Relaxed crystal structures

VCoNi2 (I4/mmm), no spin, relaxed in r2SCAN:
{"group": "I4/mmm", "cell": {"a": 3.447, "c": 7.244}, "sites": [["V", "2a", 0, 0, 0], ["Co", "2b", 0, 0, 0.5], ["Ni", "4d", 0, 0.5, 0.25]]}
